Tetragonal Mg4ZnCdAs4 from first principles

Mg4ZnCdAs4 was derived from Mg2CdAs2 (P-4m2; itself a randomly generated crystal) by making a 1 + 1 superlattice of Cd and Zn (001) planes (on the ordered crystal's own axes).

The geometry is from PBE (VASP, 450 eV cutoff) under symmetry constraints. Single-point runs followed with r2SCAN+D3(BJ) (VASP). Values from the machine-learned potential PET-OMat-S follow a separate relaxation.

Computing times, on virtual CPUs of a shared server
Method | k-points | One run
PBE (VASP) | 9×9×3 | 3 min on 1 CPU
r2SCAN+D3(BJ) (VASP) | 9×9×3 | 7.5 min on 6 CPUs
PET-OMat-S | n/a | under 1 s on 1 CPU
One run is the wall time to compute the 10-atom cell from scratch, at fixed geometry with those k-points, plus any analysis of its bands, orbitals and charges, which differs between methods.

The density of states is a broadened average over interpolated bands, and can be 20% or more from the value at the Fermi level itself.

The crystal is tetragonal (P-4m2). Its primitive cell in POSCAR format:
Mg4ZnCdAs4
1.0
3.9334 0 0
0 3.9334 0
0 0 13.6492
Mg As Zn Cd
4 4 1 1
Direct
0 0.5 0.089
0 0.5 0.5669
0.5 0 0.411
0.5 0 0.9331
0.5 0 0.1309
0.5 0 0.6094
0 0.5 0.3691
0 0.5 0.8906
0 0 0.25
0 0 0.75

At 0 K, PET-OMat-S finds no imaginary vibration in a supercell of 40 atoms.

Property | PBE | PET-OMat-S | r2SCAN+D3(BJ)
Formation energy (eV/atom) | −0.385 | −0.380 | n/a
Volume per atom (Å³) | 21.12 | 21.12 | n/a
Bulk modulus (GPa) | n/a | 58 | n/a
Density of states within 0.4 eV of E_F (states/eV per atom) | 0.15 | n/a | 0.08

It has no band gap in PBE, and the states at the Fermi level are mainly As p.